Relaxed structures: Pnma SrH2(100) on Pnma Cs2S(100)

4 cells of SrH2(100) on 2 of Cs2S(100), with [02-1] along [001]; the film is strained by +2.9% and −2.9% in the plane and −0.1% along its normal. The learned potential PET-MAD placed the film on the substrate, for up to three pairs of terminations. DFT then relaxed up to 6 Å on each side of the interface, with the rest of the substrate held and the rest of the film rigid, and the same atoms of each slab alone.

The interface (40 Cs, 96 H, 20 S and 48 Sr atoms), relaxed in r2SCAN+rVV10:
204
Lattice="0 10.4148 0 -10.7079 0 0 0 0 53.76" pbc="T T F"
Cs -9.362 7.256 6.537
Cs -4.008 7.256 6.537
Cs -9.373 1.041 6.873
Cs -4.019 1.041 6.873
S -6.7 9.224 7.942
S -1.347 9.224 7.942
S -9.369 4.094 8.192
S -4.015 4.094 8.192
Cs -6.689 5.867 9.076
Cs -1.335 5.867 9.076
Cs -6.691 1.847 9.887
Cs -1.337 1.847 9.887
Cs -9.366 8.659 10.432
Cs -4.012 8.659 10.432
Cs -9.366 4.43 11.614
Cs -4.012 4.43 11.614
S -9.369 1.16 12.34
S -4.016 1.16 12.34
S -6.692 6.367 12.472
S -1.339 6.367 12.472
Cs -6.692 9.656 13.267
Cs -1.339 9.656 13.267
Cs -6.692 3.384 14.304
Cs -1.339 3.384 14.304
Cs -9.369 7.031 14.742
Cs -4.016 7.031 14.742
Cs -9.369 0.759 15.779
Cs -4.016 0.759 15.779
S -9.369 4.048 16.574
S -4.016 4.048 16.574
S -6.692 9.255 16.706
S -1.339 9.255 16.706
Cs -6.692 5.966 17.502
Cs -1.339 5.966 17.502
Cs -6.692 1.823 18.538
Cs -1.339 1.823 18.538
Cs -9.369 8.592 18.977
Cs -4.016 8.592 18.977
Cs -9.369 4.449 20.013
Cs -4.016 4.449 20.013
S -9.369 1.16 20.809
S -4.016 1.16 20.809
S -6.692 6.367 20.941
S -1.339 6.367 20.941
Cs -1.33 9.651 21.642
Cs -6.694 9.633 21.772
Cs -6.664 3.478 22.83
Cs -1.315 3.45 22.834
Cs -9.417 7.048 23.435
Cs -3.93 7.054 23.388
Cs -4.008 0.644 24.219
Cs -9.345 0.668 24.262
S -1.325 9.24 25.007
S -3.937 4.035 25.252
S -6.68 9.357 25.261
S -9.354 3.999 25.432
Cs -6.673 6.19 26.297
Cs -1.31 6.184 26.389
Cs -1.351 1.92 26.628
Cs -6.583 2.137 26.663
H -5.859 4.945 29.235
H -8.505 7.505 29.201
H -3.104 2.356 29.286
H -0.483 10.276 29.259
H -5.262 0.324 29.533
H -7.872 2.782 29.532
H -0.002 5.473 29.482
H -2.562 7.993 29.484
Sr -8.216 5.23 30.109
Sr -0.116 7.909 30.101
Sr -2.816 0.035 30.159
Sr -5.453 2.68 30.264
Sr -6.938 9.112 30.32
Sr -4.262 6.497 30.44
Sr -9.605 1.313 30.468
Sr -1.589 3.914 30.503
H -6.511 6.9 30.987
H -9.157 9.501 31
H -1.141 1.695 31.067
H -3.823 4.303 31.085
H -4.404 8.872 31.637
H -7.097 1.073 31.696
H -9.783 3.681 31.651
H -1.754 6.271 31.7
H -9.239 6.825 32.047
H -3.848 1.635 32.097
H -6.554 4.245 32.083
H -1.176 9.436 32.058
H -9.785 1.084 32.848
H -4.439 6.296 32.834
H -7.108 8.888 32.767
H -1.75 3.688 32.877
Sr -6.776 6.59 33.407
Sr -9.433 9.188 33.418
Sr -5.419 0.07 33.515
Sr -1.415 1.376 33.453
Sr -8.084 2.69 33.54
Sr -4.081 3.998 33.477
Sr -0.05 5.303 33.536
Sr -2.726 7.893 33.527
H -5.768 2.368 34.142
H -8.449 4.979 34.148
H -3.1 10.177 34.144
H -0.412 7.586 34.151
H -7.902 0.323 34.874
H -10.579 2.927 34.874
H -2.548 5.531 34.874
H -5.225 8.134 34.874
H -3.07 2.382 35.231
H -5.747 4.986 35.231
H -8.424 7.589 35.231
H -0.393 10.193 35.231
H -5.197 0.333 35.971
H -7.875 2.937 35.971
H -10.552 5.54 35.971
H -2.521 8.144 35.971
Sr -2.875 0.027 36.569
Sr -5.552 2.631 36.569
Sr -8.229 5.235 36.569
Sr -0.198 7.838 36.569
Sr -9.566 1.33 36.694
Sr -1.535 3.933 36.694
Sr -4.212 6.537 36.694
Sr -6.889 9.141 36.694
H -1.181 1.634 37.292
H -3.858 4.238 37.292
H -6.535 6.842 37.292
H -9.212 9.446 37.292
H -7.083 1.082 38.032
H -9.76 3.686 38.032
H -1.729 6.29 38.032
H -4.406 8.893 38.032
H -3.888 1.628 38.389
H -6.565 4.232 38.389
H -9.242 6.835 38.389
H -1.211 9.439 38.389
H -9.789 1.075 39.126
H -1.758 3.679 39.126
H -4.435 6.283 39.126
H -7.112 8.886 39.126
Sr -1.408 1.379 39.726
Sr -4.085 3.983 39.726
Sr -6.762 6.586 39.726
Sr -9.439 9.19 39.726
Sr -5.42 0.078 39.85
Sr -8.097 2.682 39.85
Sr -0.066 5.285 39.85
Sr -2.743 7.889 39.85
H -5.774 2.377 40.452
H -8.451 4.981 40.452
H -0.42 7.585 40.452
H -3.097 10.188 40.452
H -7.902 0.323 41.188
H -10.579 2.927 41.188
H -2.548 5.531 41.188
H -5.225 8.134 41.188
H -3.07 2.382 41.544
H -5.747 4.986 41.544
H -8.424 7.589 41.544
H -0.393 10.193 41.544
H -5.194 0.342 42.262
H -7.871 2.946 42.262
H -10.548 5.55 42.262
H -2.517 8.153 42.262
Sr -2.888 0.019 42.909
Sr -5.565 2.623 42.909
Sr -8.242 5.227 42.909
Sr -0.211 7.83 42.909
Sr -9.551 1.334 42.993
Sr -1.52 3.938 42.993
Sr -4.197 6.541 42.993
Sr -6.874 9.145 42.993
H -1.18 1.628 43.577
H -3.857 4.232 43.577
H -6.534 6.836 43.577
H -9.211 9.44 43.577
H -7.096 1.089 44.352
H -9.773 3.693 44.352
H -1.742 6.296 44.352
H -4.419 8.9 44.352
H -3.891 1.631 44.744
H -6.568 4.234 44.744
H -9.245 6.838 44.744
H -1.214 9.442 44.744
H -9.839 1.006 45.366
H -1.808 3.61 45.366
H -4.485 6.214 45.366
H -7.162 8.817 45.366
Sr -1.371 1.394 45.987
Sr -4.048 3.997 45.987
Sr -6.725 6.601 45.987
Sr -9.402 9.205 45.987
Sr -5.496 0.026 46.306
Sr -8.173 2.629 46.306
Sr -0.142 5.233 46.306
Sr -2.819 7.837 46.306
H -5.711 2.461 46.924
H -8.388 5.065 46.924
H -0.357 7.669 46.924
H -3.034 10.273 46.924
H -7.841 0.321 47.181
H -10.518 2.925 47.181
H -2.487 5.529 47.181
H -5.164 8.132 47.181

The strained slab of Pnma SrH2(100) alone (96 H and 48 Sr atoms), relaxed in r2SCAN+rVV10:
144
Lattice="0 10.4148 0 -10.7079 0 0 0 0 32" pbc="T T F"
H -3.101 2.394 7.034
H -5.78 4.996 7.032
H -8.456 7.6 7.034
H -0.424 10.204 7.034
H -5.237 0.241 7.284
H -7.914 2.845 7.285
H -10.589 5.448 7.286
H -2.56 8.052 7.285
Sr -2.773 0.075 7.921
Sr -5.451 2.679 7.921
Sr -8.128 5.282 7.921
Sr -0.097 7.886 7.922
Sr -9.586 1.312 8.244
Sr -1.554 3.916 8.244
Sr -4.232 6.519 8.242
Sr -6.909 9.123 8.243
H -1.118 1.701 8.843
H -3.794 4.304 8.842
H -6.472 6.908 8.842
H -9.149 9.511 8.843
H -7.074 1.074 9.468
H -9.751 3.678 9.468
H -1.719 6.282 9.468
H -4.396 8.886 9.467
H -3.844 1.634 9.86
H -6.521 4.237 9.86
H -9.198 6.841 9.861
H -1.167 9.445 9.86
H -9.767 1.087 10.636
H -1.736 3.691 10.636
H -4.413 6.294 10.635
H -7.09 8.898 10.636
Sr -1.395 1.383 11.232
Sr -4.072 3.986 11.232
Sr -6.749 6.59 11.232
Sr -9.425 9.194 11.233
Sr -5.387 0.089 11.32
Sr -8.064 2.693 11.321
Sr -0.033 5.297 11.321
Sr -2.71 7.9 11.32
H -5.753 2.374 11.946
H -8.43 4.978 11.946
H -0.399 7.582 11.946
H -3.076 10.185 11.946
H -7.884 0.327 12.671
H -10.561 2.93 12.671
H -2.53 5.534 12.671
H -5.207 8.138 12.671
H -3.052 2.385 13.027
H -5.729 4.989 13.027
H -8.406 7.592 13.027
H -0.375 10.196 13.027
H -5.179 0.336 13.768
H -7.856 2.94 13.768
H -10.534 5.543 13.768
H -2.502 8.147 13.768
Sr -2.857 0.031 14.366
Sr -5.534 2.634 14.366
Sr -8.211 5.238 14.366
Sr -0.18 7.842 14.366
Sr -9.548 1.333 14.491
Sr -1.517 3.937 14.491
Sr -4.194 6.54 14.491
Sr -6.871 9.144 14.491
H -1.163 1.638 15.089
H -3.84 4.241 15.089
H -6.517 6.845 15.089
H -9.194 9.449 15.089
H -7.065 1.085 15.829
H -9.742 3.689 15.829
H -1.711 6.293 15.829
H -4.388 8.896 15.829
H -3.87 1.631 16.186
H -6.547 4.235 16.186
H -9.224 6.838 16.186
H -1.193 9.442 16.186
H -9.771 1.079 16.923
H -1.74 3.682 16.923
H -4.417 6.286 16.923
H -7.094 8.89 16.923
Sr -1.39 1.382 17.523
Sr -4.067 3.986 17.523
Sr -6.744 6.59 17.523
Sr -9.421 9.193 17.523
Sr -5.402 0.081 17.647
Sr -8.079 2.685 17.647
Sr -0.048 5.288 17.647
Sr -2.725 7.892 17.647
H -5.756 2.38 18.248
H -8.433 4.984 18.248
H -0.402 7.588 18.248
H -3.079 10.191 18.248
H -7.884 0.327 18.985
H -10.561 2.93 18.985
H -2.53 5.534 18.985
H -5.207 8.138 18.985
H -3.052 2.385 19.341
H -5.729 4.989 19.341
H -8.406 7.592 19.341
H -0.375 10.196 19.341
H -5.176 0.345 20.059
H -7.853 2.949 20.059
H -10.53 5.553 20.059
H -2.499 8.156 20.059
Sr -2.87 0.022 20.706
Sr -5.547 2.626 20.706
Sr -8.224 5.23 20.706
Sr -0.193 7.833 20.706
Sr -9.533 1.337 20.79
Sr -1.502 3.941 20.79
Sr -4.179 6.544 20.79
Sr -6.856 9.148 20.79
H -1.162 1.632 21.374
H -3.839 4.235 21.374
H -6.516 6.839 21.374
H -9.193 9.443 21.374
H -7.078 1.092 22.149
H -9.755 3.696 22.149
H -1.724 6.3 22.149
H -4.401 8.903 22.149
H -3.873 1.634 22.541
H -6.55 4.238 22.541
H -9.227 6.841 22.541
H -1.196 9.445 22.541
H -9.821 1.009 23.163
H -1.79 3.613 23.163
H -4.467 6.217 23.163
H -7.144 8.82 23.163
Sr -1.353 1.397 23.784
Sr -4.03 4.001 23.784
Sr -6.707 6.604 23.784
Sr -9.384 9.208 23.784
Sr -5.478 0.029 24.103
Sr -8.155 2.632 24.103
Sr -0.124 5.236 24.103
Sr -2.801 7.84 24.103
H -5.693 2.465 24.721
H -8.37 5.068 24.721
H -0.339 7.672 24.721
H -3.016 10.276 24.721
H -7.823 0.324 24.978
H -10.5 2.928 24.978
H -2.469 5.532 24.978
H -5.146 8.136 24.978

The interface (40 Cs, 96 H, 20 S and 48 Sr atoms), relaxed in r2SCAN+rVV10:
204
Lattice="0 10.4148 0 -10.7079 0 0 0 0 56" pbc="T T F"
Cs -6.689 3.322 7.103
Cs -1.335 3.322 7.103
Cs -9.367 0.136 7.97
Cs -4.013 0.136 7.97
S -9.371 3.793 8.978
S -4.017 3.793 8.978
S -6.695 9.387 9.454
S -1.341 9.387 9.454
Cs -6.687 6.098 9.899
Cs -1.333 6.098 9.899
Cs -6.69 1.869 11.095
Cs -1.336 1.869 11.095
Cs -9.368 8.602 11.62
Cs -4.014 8.602 11.62
Cs -9.364 4.422 12.474
Cs -4.01 4.422 12.474
S -9.369 1.16 13.356
S -4.016 1.16 13.356
S -6.692 6.367 13.488
S -1.339 6.367 13.488
Cs -6.692 9.656 14.284
Cs -1.339 9.656 14.284
Cs -6.692 3.384 15.32
Cs -1.339 3.384 15.32
Cs -9.369 7.031 15.759
Cs -4.016 7.031 15.759
Cs -9.369 0.759 16.795
Cs -4.016 0.759 16.795
S -9.369 4.048 17.591
S -4.016 4.048 17.591
S -6.692 9.255 17.723
S -1.339 9.255 17.723
Cs -6.692 5.966 18.518
Cs -1.339 5.966 18.518
Cs -6.692 1.823 19.554
Cs -1.339 1.823 19.554
Cs -9.369 8.592 19.993
Cs -4.016 8.592 19.993
Cs -9.369 4.449 21.029
Cs -4.016 4.449 21.029
S -9.369 1.16 21.825
S -4.016 1.16 21.825
S -6.692 6.367 21.957
S -1.339 6.367 21.957
Cs -1.33 9.658 22.807
Cs -6.701 9.653 22.864
Cs -6.727 3.477 23.805
Cs -1.305 3.459 23.792
Cs -9.387 7.05 24.178
Cs -3.997 7.054 24.23
Cs -4.013 0.873 25.382
Cs -9.367 0.908 25.594
S -4.006 4.156 25.97
S -9.375 4.3 26.166
S -1.341 8.968 26.242
S -6.689 8.977 26.385
Cs -6.599 5.323 27.556
Cs -1.443 5.319 27.552
Cs -9.419 8.013 27.958
Cs -3.967 8.55 28.117
H -2.992 1.035 30.91
H -5.696 3.736 30.88
H -8.355 6.339 30.851
H -0.272 8.867 30.921
H -2.457 6.759 31.066
H -7.788 1.563 31.207
H -10.507 4.192 31.171
H -5.064 9.339 31.174
Sr -5.335 1.385 31.729
Sr -8.036 3.986 31.754
Sr -10.695 6.582 31.849
Sr -2.626 9.19 31.838
Sr -9.45 0.022 32.105
Sr -1.443 2.607 32.069
Sr -4.126 5.221 32.091
Sr -6.782 7.843 32.101
H -0.981 0.404 32.705
H -3.68 3.004 32.669
H -6.366 5.622 32.688
H -9.02 8.217 32.717
H -9.635 2.39 33.328
H -1.615 5.006 33.33
H -4.252 7.585 33.338
H -6.94 10.191 33.328
H -3.706 0.344 33.736
H -6.386 2.954 33.718
H -9.076 5.55 33.724
H -1.045 8.149 33.739
H -1.613 2.403 34.478
H -4.291 5 34.489
H -6.956 7.61 34.497
H -9.633 10.216 34.502
Sr -1.261 0.101 35.1
Sr -3.949 2.691 35.077
Sr -6.625 5.298 35.085
Sr -9.29 7.91 35.105
Sr -7.928 1.41 35.175
Sr -10.619 4.003 35.177
Sr -2.591 6.604 35.191
Sr -5.254 9.217 35.182
H -5.623 1.085 35.81
H -8.306 3.69 35.807
H -0.27 6.293 35.803
H -2.942 8.897 35.807
H -10.433 1.64 36.531
H -2.402 4.244 36.531
H -5.079 6.847 36.531
H -7.756 9.451 36.531
H -2.924 1.095 36.887
H -5.601 3.698 36.887
H -8.278 6.302 36.887
H -0.247 8.906 36.887
H -7.729 1.649 37.627
H -10.406 4.253 37.627
H -2.375 6.857 37.627
H -5.052 9.461 37.627
Sr -5.406 1.344 38.226
Sr -8.083 3.948 38.226
Sr -0.052 6.551 38.226
Sr -2.729 9.155 38.226
Sr -9.42 0.043 38.35
Sr -1.389 2.646 38.35
Sr -4.066 5.25 38.35
Sr -6.743 7.854 38.35
H -1.036 0.347 38.949
H -3.712 2.951 38.949
H -6.389 5.555 38.949
H -9.066 8.159 38.949
H -9.614 2.399 39.689
H -1.583 5.003 39.689
H -4.261 7.606 39.689
H -6.938 10.21 39.689
H -3.742 0.341 40.046
H -6.419 2.945 40.046
H -9.096 5.548 40.046
H -1.065 8.152 40.046
H -1.612 2.392 40.783
H -4.289 4.996 40.783
H -6.966 7.599 40.783
H -9.643 10.203 40.783
Sr -1.262 0.092 41.383
Sr -3.939 2.696 41.383
Sr -6.616 5.299 41.383
Sr -9.293 7.903 41.383
Sr -7.951 1.394 41.507
Sr -10.628 3.998 41.507
Sr -2.597 6.602 41.507
Sr -5.274 9.206 41.507
H -5.628 1.09 42.108
H -8.305 3.694 42.108
H -0.274 6.297 42.108
H -2.951 8.901 42.108
H -10.433 1.64 42.845
H -2.402 4.244 42.845
H -5.079 6.847 42.845
H -7.756 9.451 42.845
H -2.924 1.095 43.201
H -5.601 3.698 43.201
H -8.278 6.302 43.201
H -0.247 8.906 43.201
H -7.725 1.659 43.919
H -10.402 4.263 43.919
H -2.371 6.866 43.919
H -5.048 9.47 43.919
Sr -9.405 0.047 44.65
Sr -5.419 1.336 44.566
Sr -1.374 2.65 44.65
Sr -8.096 3.939 44.566
Sr -4.051 5.254 44.65
Sr -0.065 6.543 44.566
Sr -6.728 7.858 44.65
Sr -2.742 9.147 44.566
H -1.034 0.341 45.234
H -3.711 2.945 45.234
H -6.388 5.549 45.234
H -9.065 8.152 45.234
H -9.627 2.406 46.009
H -1.597 5.009 46.009
H -4.274 7.613 46.009
H -6.95 10.217 46.009
H -3.745 0.344 46.401
H -6.422 2.947 46.401
H -9.099 5.551 46.401
H -1.068 8.155 46.401
H -1.662 2.323 47.022
H -4.339 4.926 47.022
H -7.016 7.53 47.022
H -9.693 10.134 47.022
Sr -1.225 0.107 47.643
Sr -3.902 2.71 47.643
Sr -6.579 5.314 47.643
Sr -9.256 7.918 47.643
Sr -8.027 1.342 47.962
Sr -10.704 3.946 47.962
Sr -2.673 6.55 47.962
Sr -5.35 9.153 47.962
H -5.565 1.174 48.581
H -8.242 3.778 48.581
H -0.211 6.382 48.581
H -2.888 8.985 48.581
H -10.373 1.638 48.838
H -2.342 4.242 48.838
H -5.019 6.845 48.838
H -7.695 9.449 48.838
